Relaxed structures from a DFT study of the reaction O-H* + SiMe2(NMe2)2 → O-SiMe2(NMe2)* + HNMe2 (first ligand exchange) on hydroxylated α-Al2O3(0001), with 15.3 bridging OH per nm²

They can include metastable forms and reference structures, such as a clean host or a free molecule. Learned potentials proposed many of the starting structures, and made any amorphous part.

A slab (Al49C6H39N2O84Si), relaxed in r2SCAN+rVV10 with the first 35 atoms held:
181
Lattice="12.5758 0 0 -6.2879 10.891 0 0 0 27.5" pbc="T T F"
Al 0.001 0 6
Al 8.085 1.556 6
Al 3.594 3.112 6
Al -0.897 4.668 6
Al 7.187 6.224 6
Al 2.696 7.78 6
Al -1.796 9.335 6
O 11.002 0.59 6.137
O 1.299 1.069 6.137
O 3.871 1.453 6.137
O 6.511 2.146 6.137
O 9.383 2.625 6.137
O -0.621 3.009 6.137
O 2.019 3.702 6.137
O 4.892 4.181 6.137
O 7.464 4.565 6.137
O -2.472 5.258 6.137
O 0.401 5.737 6.137
O 2.972 6.121 6.137
O 5.612 6.814 6.137
O -4.091 7.293 6.137
O -1.519 7.677 6.137
O 1.121 8.369 6.137
O 3.994 8.848 6.137
O 6.565 9.233 6.137
O -3.37 9.925 6.137
O -0.498 10.404 6.137
O 2.074 10.789 6.137
Al 5.391 1.038 7.002
Al 0.899 2.594 7.002
Al 8.984 4.149 7.002
Al 4.492 5.705 7.002
Al 0.001 7.261 7.002
Al -4.491 8.817 7.002
Al 3.594 10.373 7.002
Al 2.695 0.519 7.281
Al 10.78 2.075 7.281
Al 6.288 3.631 7.28
Al 1.798 5.187 7.281
Al -2.694 6.743 7.28
Al 5.39 8.298 7.281
Al 0.899 9.854 7.28
O 4.274 0.065 8.281
O 6.789 0.559 8.277
O 9.598 0.933 8.278
O -0.216 1.621 8.281
O 2.297 2.114 8.279
O 5.106 2.488 8.279
O 7.869 3.177 8.279
O 10.383 3.671 8.279
O 0.615 4.044 8.279
O 3.377 4.732 8.278
O 5.891 5.226 8.278
O 8.7 5.601 8.278
O -1.115 6.289 8.281
O 1.398 6.783 8.277
O 4.209 7.155 8.278
O 6.97 7.845 8.281
O -3.093 8.338 8.279
O -0.285 8.712 8.278
O 2.478 9.401 8.279
O 4.992 9.894 8.278
O -4.775 10.268 8.281
Al 8.087 1.554 9.148
Al 7.187 6.221 9.15
Al -1.796 9.334 9.148
Al 3.593 3.112 9.151
Al -0.895 4.667 9.151
Al 2.697 7.778 9.152
Al 6.288 10.889 9.154
Al 5.387 1.039 9.609
Al 0.897 2.594 9.613
Al 8.983 4.15 9.609
Al 4.488 5.707 9.612
Al 0 7.26 9.611
Al -4.499 8.818 9.614
Al 3.592 10.37 9.611
O 8.36 0.123 10.461
O 11.185 0.479 10.468
O 1.111 0.964 10.469
O 3.869 1.676 10.464
O 6.696 2.034 10.464
O 9.198 2.521 10.466
O -0.622 3.231 10.466
O 2.203 3.589 10.471
O 4.706 4.075 10.462
O 7.466 4.788 10.459
O -2.288 5.145 10.469
O 0.213 5.63 10.466
O 2.966 6.34 10.457
O 5.796 6.699 10.472
O 8.3 7.188 10.467
O -1.518 7.901 10.467
O 1.299 8.258 10.466
O 3.803 8.74 10.459
O 6.56 9.453 10.47
O -3.188 9.813 10.469
O -0.685 10.302 10.465
Al 2.694 0.519 11.387
Al 10.782 2.072 11.386
Al 6.291 3.629 11.375
Al 1.799 5.188 11.398
Al -2.692 6.741 11.384
Al 5.377 8.29 11.407
Al 0.901 9.851 11.381
Al 12.552 0.014 11.726
Al 8.063 1.577 11.717
Al 3.574 3.135 11.721
Al -0.918 4.686 11.72
Al 7.166 6.245 11.718
Al 2.674 7.787 11.722
Al -1.821 9.357 11.716
O 6.94 0.447 12.612
H 4.819 0.608 12.642
O 9.602 1.103 12.571
O -0.423 1.539 12.633
O 2.452 2 12.616
O 5.117 2.652 12.564
O 7.665 3.097 12.627
O -2.04 3.554 12.615
H 8.421 3.709 12.645
O 0.621 4.208 12.574
O 3.175 4.65 12.63
O 6.053 5.099 12.603
O 8.708 5.766 12.568
O -1.317 6.211 12.627
O 1.548 6.663 12.603
H -0.556 6.818 12.642
O 4.207 7.333 12.571
O 6.768 7.763 12.636
O -2.938 8.221 12.614
H 7.517 8.383 12.648
O -0.284 8.899 12.592
O 2.276 9.326 12.61
O 5.124 9.785 12.598
H 3.04 9.928 12.621
O -4.769 10.434 12.573
O -2.218 10.878 12.629
H 0.331 2.153 12.653
H 3.905 5.293 12.65
H 7.356 0.177 13.434
H 2.864 1.706 13.431
H -1.625 3.26 13.429
H 6.481 4.78 13.401
H -2.518 7.93 13.427
H 9.758 1.384 13.472
H 5.287 2.922 13.466
H 0.807 4.505 13.465
H 8.874 6.042 13.469
H 1.891 6.452 13.486
H 4.287 7.565 13.513
H -0.179 9.293 13.458
H 5.443 9.494 13.455
H -4.61 10.709 13.476
H 6.082 6.464 14.834
H 2.021 9.419 14.833
H -0.035 5.871 14.922
H 4.571 5.576 14.954
H 0.29 7.585 14.965
H 6.248 8.672 15.184
H 1.8 4.284 15.363
C 5.183 6.336 15.441
C 0.458 6.655 15.505
N 4.467 7.612 15.474
N 1.888 6.377 15.624
H 4.893 9.659 15.771
C 5.382 8.686 15.856
C 2.109 9.292 15.917
C 2.093 5.02 16.121
Si 2.901 7.648 16.266
H 2.708 10.112 16.317
H 3.141 4.837 16.354
H 5.48 5.985 16.442
H 1.121 9.36 16.377
H -0.047 6.705 16.483
H 5.766 8.581 16.883
H 1.507 4.824 17.031
C 3.129 7.402 18.111
H 3.653 6.472 18.341
H 2.163 7.369 18.622
H 3.705 8.22 18.553

A slab (Al49C6H39N2O84Si), relaxed in r2SCAN+rVV10 with the first 35 atoms held:
181
Lattice="12.5758 0 0 -6.2879 10.891 0 0 0 27.5" pbc="T T F"
Al 0.001 0 6
Al 8.085 1.556 6
Al 3.594 3.112 6
Al -0.897 4.668 6
Al 7.187 6.224 6
Al 2.696 7.78 6
Al -1.796 9.335 6
O 11.002 0.59 6.137
O 1.299 1.069 6.137
O 3.871 1.453 6.137
O 6.511 2.146 6.137
O 9.383 2.625 6.137
O -0.621 3.009 6.137
O 2.019 3.702 6.137
O 4.892 4.181 6.137
O 7.464 4.565 6.137
O -2.472 5.258 6.137
O 0.401 5.737 6.137
O 2.972 6.121 6.137
O 5.612 6.814 6.137
O -4.091 7.293 6.137
O -1.519 7.677 6.137
O 1.121 8.369 6.137
O 3.994 8.848 6.137
O 6.565 9.233 6.137
O -3.37 9.925 6.137
O -0.498 10.404 6.137
O 2.074 10.789 6.137
Al 5.391 1.038 7.002
Al 0.899 2.594 7.002
Al 8.984 4.149 7.002
Al 4.492 5.705 7.002
Al 0.001 7.261 7.002
Al -4.491 8.817 7.002
Al 3.594 10.373 7.002
Al 2.695 0.519 7.28
Al 10.78 2.075 7.281
Al 6.288 3.631 7.28
Al 1.797 5.187 7.282
Al -2.694 6.742 7.281
Al 5.39 8.298 7.28
Al 0.899 9.854 7.28
O 4.275 0.065 8.279
O 6.789 0.559 8.277
O 9.598 0.933 8.278
O -0.216 1.621 8.28
O 2.297 2.115 8.279
O 5.106 2.489 8.278
O 7.868 3.177 8.28
O 10.382 3.672 8.279
O 0.615 4.044 8.279
O 3.376 4.732 8.28
O 5.89 5.226 8.277
O 8.699 5.6 8.28
O -1.115 6.289 8.281
O 1.398 6.783 8.277
O 4.208 7.156 8.279
O 6.971 7.845 8.28
O -3.092 8.339 8.278
O -0.283 8.712 8.277
O 2.479 9.4 8.28
O 4.993 9.894 8.278
O -4.775 10.268 8.279
Al 0.001 -0.001 9.149
Al 8.087 1.555 9.149
Al -1.793 9.334 9.147
Al 3.594 3.112 9.15
Al -0.895 4.667 9.154
Al 7.186 6.221 9.151
Al 2.695 7.776 9.153
Al 5.389 1.039 9.608
Al 0.897 2.598 9.613
Al 8.982 4.151 9.61
Al 4.485 5.707 9.613
Al 0 7.258 9.613
Al -4.494 8.816 9.61
Al 3.59 10.37 9.61
O 8.361 0.12 10.464
O 11.185 0.476 10.468
O 1.112 0.966 10.466
O 3.87 1.676 10.461
O 6.696 2.033 10.467
O 9.196 2.52 10.464
O -0.624 3.23 10.463
O 2.2 3.588 10.477
O 4.709 4.075 10.462
O 7.464 4.788 10.464
O -2.289 5.144 10.471
O 0.211 5.629 10.467
O 2.965 6.342 10.46
O 5.8 6.7 10.465
O 8.3 7.188 10.467
O -1.52 7.9 10.463
O 1.303 8.262 10.465
O 3.806 8.743 10.466
O 6.565 9.456 10.464
O -3.188 9.814 10.466
O -0.685 10.302 10.462
Al 2.695 0.519 11.378
Al 10.779 2.073 11.379
Al 6.291 3.63 11.383
Al 1.791 5.186 11.422
Al -2.691 6.74 11.385
Al 5.389 8.296 11.383
Al 0.9 9.85 11.384
Al 12.554 0.019 11.721
Al 8.063 1.576 11.718
Al 3.575 3.133 11.717
Al -0.914 4.686 11.726
Al 7.165 6.244 11.722
Al 2.67 7.788 11.724
Al -1.822 9.355 11.713
O 4.224 7.314 12.545
O 6.943 0.441 12.614
H 4.832 0.596 12.636
O 9.604 1.1 12.57
O -0.422 1.544 12.621
O 2.471 1.992 12.627
H 0.323 2.17 12.639
O 5.119 2.653 12.565
O 7.665 3.096 12.628
O -2.048 3.554 12.611
H 8.42 3.709 12.649
O 0.612 4.222 12.592
O 3.182 4.65 12.621
O 6.047 5.109 12.616
H 3.916 5.286 12.64
O 8.707 5.768 12.572
O -1.319 6.213 12.632
O 1.547 6.669 12.598
H -0.552 6.814 12.64
O 6.766 7.765 12.631
O -2.943 8.223 12.61
O -0.285 8.89 12.572
O 2.277 9.318 12.631
O 5.143 9.777 12.613
H 3.034 9.93 12.644
O -4.767 10.439 12.57
O -2.213 10.877 12.626
H 7.52 8.378 12.652
H 7.36 0.157 13.431
H 2.941 1.658 13.396
H -1.632 3.262 13.426
H 6.461 4.809 13.429
H -2.528 7.933 13.427
H 5.548 9.472 13.429
H 9.76 1.39 13.468
H 5.292 2.911 13.47
H 0.715 4.502 13.514
H 8.866 6.05 13.472
H 1.856 6.474 13.5
H 4.399 7.507 13.465
H -0.172 9.225 13.461
H -4.611 10.727 13.469
H 3.605 4.109 14.82
H -0.181 2.58 14.902
H 1.562 2.664 14.928
H 1.237 8.543 14.851
H 0.128 7.185 15.012
H 3.434 8.378 15.089
H -1.479 4.642 15.311
C 0.67 2.948 15.483
N 2.14 6.778 15.474
C 0.987 7.676 15.47
N 0.592 4.4 15.626
H 4.239 6.894 15.648
C 3.357 7.526 15.775
C 3.508 4.22 15.904
C -0.733 4.785 16.102
H 4.407 4.704 16.291
Si 1.987 5.225 16.268
H 3.447 3.233 16.367
H -0.762 5.836 16.389
H 0.657 2.426 16.453
H 0.713 8.032 16.476
H 3.374 7.934 16.799
H -1.04 4.192 16.976
C 1.791 5.476 18.116
H 0.924 6.096 18.36
H 2.671 5.961 18.546
H 1.663 4.519 18.629

A slab (Al49C6H39N2O84Si), relaxed in r2SCAN+rVV10 with the first 35 atoms held:
181
Lattice="12.5758 0 0 -6.2879 10.891 0 0 0 27.5" pbc="T T F"
Al 0.001 0 6
Al 8.085 1.556 6
Al 3.594 3.112 6
Al -0.897 4.668 6
Al 7.187 6.224 6
Al 2.696 7.78 6
Al -1.796 9.335 6
O 11.002 0.59 6.137
O 1.299 1.069 6.137
O 3.871 1.453 6.137
O 6.511 2.146 6.137
O 9.383 2.625 6.137
O -0.621 3.009 6.137
O 2.019 3.702 6.137
O 4.892 4.181 6.137
O 7.464 4.565 6.137
O -2.472 5.258 6.137
O 0.401 5.737 6.137
O 2.972 6.121 6.137
O 5.612 6.814 6.137
O -4.091 7.293 6.137
O -1.519 7.677 6.137
O 1.121 8.369 6.137
O 3.994 8.848 6.137
O 6.565 9.233 6.137
O -3.37 9.925 6.137
O -0.498 10.404 6.137
O 2.074 10.789 6.137
Al 5.391 1.038 7.002
Al 0.899 2.594 7.002
Al 8.984 4.149 7.002
Al 4.492 5.705 7.002
Al 0.001 7.261 7.002
Al -4.491 8.817 7.002
Al 3.594 10.373 7.002
Al 2.695 0.519 7.28
Al 10.78 2.075 7.281
Al 6.288 3.631 7.28
Al 1.797 5.187 7.282
Al -2.694 6.742 7.28
Al 5.39 8.298 7.28
Al 0.899 9.854 7.28
O 4.275 0.065 8.279
O 6.789 0.559 8.278
O 9.598 0.933 8.279
O -0.216 1.621 8.28
O 2.297 2.115 8.279
O 5.106 2.489 8.278
O 7.868 3.177 8.281
O 10.382 3.672 8.279
O 0.615 4.044 8.279
O 3.377 4.732 8.28
O 5.89 5.226 8.277
O 8.699 5.601 8.279
O -1.115 6.289 8.281
O 1.398 6.783 8.277
O 4.208 7.156 8.279
O 6.97 7.845 8.28
O -3.092 8.338 8.278
O -0.284 8.712 8.277
O 2.479 9.4 8.28
O 4.993 9.894 8.278
O -4.775 10.268 8.279
Al 0.001 0 9.15
Al 8.087 1.555 9.149
Al -1.793 9.334 9.146
Al 3.593 3.111 9.151
Al -0.895 4.667 9.154
Al 7.186 6.221 9.15
Al 2.695 7.776 9.152
Al 5.388 1.04 9.608
Al 0.897 2.598 9.613
Al 8.982 4.151 9.611
Al 4.484 5.706 9.613
Al 0 7.258 9.613
Al -4.495 8.816 9.61
Al 3.59 10.371 9.61
O 8.36 0.12 10.464
O 11.185 0.476 10.469
O 1.112 0.966 10.466
O 3.871 1.676 10.46
O 6.695 2.033 10.468
O 9.196 2.52 10.465
O -0.624 3.231 10.464
O 2.2 3.587 10.477
O 4.709 4.075 10.464
O 7.464 4.788 10.465
O -2.289 5.144 10.472
O 0.211 5.63 10.468
O 2.965 6.342 10.461
O 5.799 6.699 10.465
O 8.299 7.188 10.467
O -1.521 7.9 10.462
O 1.302 8.263 10.464
O 3.806 8.743 10.466
O 6.564 9.456 10.464
O -3.188 9.814 10.465
O -0.685 10.302 10.462
Al 2.695 0.519 11.377
Al 10.779 2.073 11.38
Al 6.291 3.63 11.385
Al 1.791 5.186 11.421
Al -2.692 6.739 11.385
Al 5.389 8.295 11.384
Al 0.899 9.851 11.382
Al 12.554 0.018 11.721
Al 8.063 1.575 11.72
Al 3.575 3.134 11.718
Al -0.914 4.686 11.728
Al 7.165 6.244 11.721
Al 2.67 7.789 11.723
Al -1.823 9.354 11.712
O 4.223 7.314 12.546
O 6.943 0.441 12.616
H 4.832 0.596 12.635
O 9.604 1.099 12.569
O -0.421 1.545 12.623
O 2.47 1.991 12.624
H 0.325 2.17 12.637
O 5.117 2.654 12.568
O 7.665 3.096 12.63
O -2.047 3.553 12.612
O 0.613 4.223 12.592
O 3.181 4.651 12.621
O 6.046 5.109 12.615
H 3.915 5.288 12.637
O 8.707 5.769 12.572
O -1.318 6.214 12.632
O 1.547 6.67 12.597
H -0.551 6.814 12.638
O 6.765 7.765 12.631
O -2.943 8.223 12.61
O -0.286 8.891 12.572
O 2.277 9.319 12.631
O 5.143 9.777 12.614
H 3.034 9.93 12.64
O -4.767 10.438 12.568
O -2.214 10.877 12.625
H 8.42 3.709 12.651
H 7.52 8.378 12.65
H 7.363 0.151 13.429
H 2.936 1.656 13.395
H -1.632 3.257 13.426
H 6.457 4.811 13.431
H -2.526 7.931 13.425
H 5.548 9.471 13.43
H 9.764 1.378 13.47
H 5.293 2.909 13.473
H 0.728 4.503 13.513
H 8.862 6.053 13.472
H 1.86 6.483 13.499
H 4.394 7.511 13.465
H -0.175 9.228 13.46
H -4.608 10.72 13.469
H 3.699 4.21 14.819
H 1.216 8.566 14.841
H -0.057 2.574 14.892
H 1.685 2.698 14.946
H 0.136 7.187 15.007
H 3.419 8.448 15.07
H -1.41 4.596 15.311
C 0.777 2.961 15.485
N 2.159 6.826 15.47
C 0.985 7.697 15.463
N 0.667 4.412 15.625
H 4.253 6.993 15.659
C 3.356 7.605 15.769
C 3.59 4.306 15.904
C -0.667 4.766 16.099
H 4.474 4.806 16.305
Si 2.042 5.27 16.265
H 3.55 3.311 16.352
H -0.724 5.819 16.375
H 0.763 2.442 16.457
H 0.704 8.051 16.468
H 3.355 8.027 16.787
H -0.957 4.174 16.98
C 1.841 5.525 18.112
H 0.955 6.117 18.353
H 2.705 6.043 18.536
H 1.746 4.568 18.633

A slab (Al49C6H39N2O84Si), relaxed in r2SCAN+rVV10 with the first 35 atoms held:
181
Lattice="12.5758 0 0 -6.2879 10.891 0 0 0 27.5" pbc="T T F"
Al 0.001 0 6
Al 8.085 1.556 6
Al 3.594 3.112 6
Al -0.897 4.668 6
Al 7.187 6.224 6
Al 2.696 7.78 6
Al -1.796 9.335 6
O 11.002 0.59 6.137
O 1.299 1.069 6.137
O 3.871 1.453 6.137
O 6.511 2.146 6.137
O 9.383 2.625 6.137
O -0.621 3.009 6.137
O 2.019 3.702 6.137
O 4.892 4.181 6.137
O 7.464 4.565 6.137
O -2.472 5.258 6.137
O 0.401 5.737 6.137
O 2.972 6.121 6.137
O 5.612 6.814 6.137
O -4.091 7.293 6.137
O -1.519 7.677 6.137
O 1.121 8.369 6.137
O 3.994 8.848 6.137
O 6.565 9.233 6.137
O -3.37 9.925 6.137
O -0.498 10.404 6.137
O 2.074 10.788 6.137
Al 5.39 1.038 7.002
Al 0.899 2.594 7.002
Al 8.984 4.149 7.002
Al 4.492 5.705 7.002
Al 0.001 7.261 7.002
Al -4.49 8.817 7.002
Al 3.594 10.373 7.002
Al 2.695 0.519 7.28
Al 10.78 2.075 7.281
Al 6.289 3.631 7.28
Al 1.797 5.187 7.282
Al -2.694 6.742 7.281
Al 5.39 8.298 7.282
Al 0.899 9.854 7.281
O 4.275 0.065 8.278
O 6.79 0.56 8.277
O 9.598 0.933 8.279
O -0.217 1.621 8.281
O 2.297 2.115 8.277
O 5.107 2.489 8.277
O 7.869 3.177 8.281
O 10.382 3.671 8.279
O 0.614 4.044 8.279
O 3.376 4.733 8.281
O 5.89 5.227 8.278
O 8.699 5.601 8.279
O -1.115 6.289 8.28
O 1.399 6.783 8.279
O 4.207 7.156 8.281
O 6.97 7.845 8.281
O -3.093 8.338 8.278
O -0.283 8.712 8.278
O 2.479 9.4 8.281
O 4.992 9.894 8.279
O -4.775 10.268 8.279
Al 3.595 3.11 9.148
Al -1.794 9.334 9.147
Al 8.087 1.555 9.151
Al -0.897 4.667 9.152
Al 7.187 6.222 9.151
Al 2.695 7.778 9.155
Al -6.287 10.89 9.152
Al 5.389 1.039 9.608
Al 0.896 2.594 9.611
Al 8.982 4.15 9.611
Al 4.486 5.707 9.613
Al -0.001 7.26 9.611
Al -4.495 8.817 9.61
Al 3.591 10.372 9.613
O 8.36 0.12 10.464
O 11.185 0.478 10.471
O 1.111 0.964 10.464
O 3.87 1.676 10.458
O 6.695 2.033 10.467
O 9.196 2.519 10.465
O -0.62 3.231 10.467
O 2.201 3.587 10.47
O 4.708 4.075 10.462
O 7.463 4.789 10.464
O -2.288 5.145 10.467
O 0.213 5.629 10.463
O 2.968 6.344 10.467
O 5.795 6.701 10.47
O 8.298 7.188 10.466
O -1.521 7.9 10.462
O 1.304 8.258 10.468
O 3.805 8.744 10.47
O 6.563 9.456 10.465
O -3.188 9.814 10.465
O -0.685 10.301 10.461
Al 2.695 0.518 11.378
Al 10.78 2.074 11.389
Al 6.291 3.63 11.384
Al 1.793 5.182 11.398
Al -2.694 6.74 11.384
Al 5.389 8.298 11.389
Al 0.899 9.852 11.383
Al 12.554 0.023 11.725
Al 8.063 1.576 11.722
Al 3.574 3.131 11.715
Al -0.912 4.682 11.723
Al 7.164 6.244 11.722
Al 2.67 7.793 11.731
Al -1.821 9.357 11.715
O 6.94 0.443 12.612
H 4.825 0.599 12.644
O 9.603 1.1 12.571
O -0.423 1.544 12.634
O 2.454 1.993 12.604
O 5.114 2.654 12.566
O 7.663 3.097 12.628
O -2.052 3.557 12.6
O 0.619 4.228 12.596
O 3.18 4.654 12.613
O 6.044 5.109 12.614
H 3.925 5.278 12.627
O 8.706 5.772 12.574
O -1.314 6.215 12.619
O 1.531 6.669 12.597
H -0.553 6.822 12.605
O 4.215 7.322 12.571
O 6.765 7.766 12.63
O -2.943 8.225 12.607
H 7.517 8.381 12.648
O -0.281 8.889 12.562
O 2.27 9.318 12.634
O 5.143 9.779 12.614
O -4.767 10.435 12.567
O -2.218 10.877 12.626
H 0.323 2.168 12.661
H 8.419 3.709 12.65
H 3.024 9.931 12.655
H 7.345 0.155 13.434
H 2.869 1.678 13.411
H -1.677 3.291 13.442
H 6.454 4.817 13.431
H -2.548 7.953 13.439
H 5.544 9.488 13.436
H 9.769 1.367 13.474
H 5.287 2.913 13.47
H 0.782 4.543 13.495
H 8.853 6.056 13.476
H 1.797 6.384 13.476
H 4.372 7.579 13.479
H -0.132 9.192 13.456
H -4.601 10.701 13.471
H 2.676 3.46 14.695
H -0.611 7.193 14.736
H -1.51 5.044 14.833
H 3.463 5.655 14.975
H 0.676 8.316 15.186
H 1.115 2.944 15.326
C 1.977 3.585 15.524
C -0.246 7.827 15.545
H -1.144 3.502 15.626
N 1.574 4.989 15.594
H -0.99 8.615 15.732
C -1.299 4.572 15.796
C 2.749 5.835 15.787
H 2.466 6.89 15.777
H -2.181 4.677 16.432
H 2.459 3.243 16.454
Si 0.187 5.344 16.613
H 3.269 5.632 16.738
N -0.01 7.047 16.742
H 1.45 8.33 17.599
C 0.487 7.849 17.837
H -0.223 8.649 18.079
H 0.429 3.546 18.278
C 0.431 4.637 18.327
H 0.626 7.244 18.732
H 1.381 4.939 18.774
H -0.371 4.935 19.005

A slab (Al49C4H32NO84Si), relaxed in r2SCAN+rVV10 with the first 35 atoms held:
171
Lattice="12.5758 0 0 -6.2879 10.891 0 0 0 27.5" pbc="T T F"
Al 0.001 0 6
Al 8.085 1.556 6
Al 3.594 3.112 6
Al -0.897 4.668 6
Al 7.187 6.224 6
Al 2.696 7.78 6
Al -1.796 9.335 6
O 11.002 0.59 6.137
O 1.299 1.069 6.137
O 3.871 1.453 6.137
O 6.511 2.146 6.137
O 9.383 2.625 6.137
O -0.621 3.009 6.137
O 2.019 3.702 6.137
O 4.892 4.181 6.137
O 7.464 4.565 6.137
O -2.472 5.258 6.137
O 0.401 5.737 6.137
O 2.972 6.121 6.137
O 5.612 6.814 6.137
O -4.091 7.293 6.137
O -1.519 7.677 6.137
O 1.121 8.369 6.137
O 3.994 8.848 6.137
O 6.565 9.233 6.137
O -3.37 9.925 6.137
O -0.498 10.404 6.137
O 2.074 10.789 6.137
Al 5.391 1.038 7.002
Al 0.899 2.594 7.002
Al 8.984 4.149 7.002
Al 4.492 5.705 7.002
Al 0.001 7.261 7.002
Al -4.491 8.817 7.002
Al 3.594 10.373 7.002
Al 2.695 0.519 7.279
Al 10.78 2.075 7.28
Al 6.289 3.631 7.28
Al 1.797 5.188 7.283
Al -2.694 6.742 7.28
Al 5.39 8.298 7.282
Al 0.9 9.854 7.28
O 4.277 0.065 8.277
O 6.79 0.56 8.277
O 9.598 0.933 8.278
O -0.215 1.621 8.277
O 2.299 2.114 8.275
O 5.107 2.488 8.278
O 7.869 3.177 8.28
O 10.381 3.672 8.275
O 0.617 4.047 8.279
O 3.376 4.736 8.285
O 5.89 5.225 8.274
O 8.699 5.601 8.278
O -1.112 6.288 8.281
O 1.401 6.785 8.284
O 4.202 7.153 8.29
O 6.97 7.845 8.278
O -3.091 8.339 8.275
O -0.28 8.711 8.28
O 2.475 9.4 8.283
O 4.992 9.894 8.278
O -4.774 10.268 8.277
Al 0.002 0 9.15
Al 8.088 1.556 9.15
Al 3.594 3.109 9.148
Al -0.896 4.664 9.149
Al 7.184 6.221 9.147
Al -1.793 9.334 9.144
Al 2.692 7.782 9.167
Al 5.392 1.037 9.608
Al 0.898 2.596 9.611
Al 8.983 4.151 9.609
Al 4.481 5.706 9.618
Al 0.001 7.259 9.613
Al -4.493 8.818 9.607
Al 3.592 10.372 9.612
O -0.629 3.233 10.445
O 8.362 0.119 10.465
O 11.187 0.48 10.466
O 1.114 0.966 10.465
O 3.875 1.671 10.46
O 6.698 2.032 10.467
O 9.197 2.521 10.464
O 2.214 3.581 10.461
O 4.713 4.074 10.463
O 7.466 4.788 10.463
O -2.285 5.147 10.466
O 0.224 5.644 10.48
O 2.948 6.336 10.501
O 5.802 6.699 10.455
O 8.299 7.189 10.461
O -1.523 7.899 10.458
O 1.303 8.246 10.492
O 3.8 8.741 10.462
O 6.566 9.46 10.457
O -3.186 9.815 10.462
O -0.68 10.3 10.458
Al 2.696 0.517 11.385
Al 10.782 2.079 11.381
Al 6.296 3.629 11.381
Al 1.797 5.156 11.421
Al -2.698 6.74 11.378
Al 5.394 8.305 11.368
Al 0.905 9.851 11.385
Al 12.555 0.028 11.723
Al 8.066 1.575 11.722
Al 3.584 3.119 11.713
Al -0.908 4.689 11.717
Al 7.162 6.247 11.717
Al -1.819 9.357 11.706
Al 2.673 7.776 11.757
O 0.625 4.203 12.526
O 4.257 7.322 12.51
O 6.945 0.437 12.613
H 4.826 0.597 12.645
O 9.608 1.106 12.568
O -0.419 1.554 12.623
O 2.459 1.995 12.61
H 0.324 2.183 12.636
O 5.126 2.647 12.562
O 7.667 3.098 12.627
O -2.041 3.565 12.607
H 8.425 3.707 12.648
O 3.193 4.636 12.618
O 6.047 5.11 12.617
H 3.934 5.264 12.617
O 8.705 5.771 12.567
O -1.317 6.222 12.622
H -0.597 6.875 12.6
O 6.769 7.772 12.619
O -2.946 8.227 12.598
H 7.524 8.384 12.642
O -0.279 8.88 12.552
O 2.282 9.317 12.638
O 5.141 9.786 12.602
O -4.768 10.438 12.566
O -2.214 10.871 12.625
H 3.044 9.921 12.651
O 1.627 6.674 12.813
H 7.352 0.153 13.435
H 2.861 1.705 13.433
H -1.633 3.278 13.428
H 6.474 4.809 13.423
H 4.482 7.457 13.428
H -2.565 7.955 13.436
H 5.523 9.482 13.428
H 9.776 1.374 13.47
H 5.294 2.909 13.467
H 0.803 4.437 13.47
H 8.859 6.05 13.469
H -0.162 9.185 13.45
H -4.604 10.701 13.471
Si 1.651 6.583 14.452
H 4.106 6.178 14.91
H 2.959 4.095 15.043
N 1.08 5.02 15.026
H -0.971 5.478 15.026
H -0.504 7.796 14.952
H 0.923 8.856 15.074
H 3.645 7.884 15.152
C 3.319 6.845 15.266
C 0.538 7.851 15.267
H 1.605 3.031 15.426
H -0.572 3.827 15.513
C 2.008 4.041 15.572
C -0.255 4.876 15.587
H 3.201 6.67 16.339
H 0.563 7.697 16.35
H 2.181 4.182 16.649
H -0.303 5.155 16.65
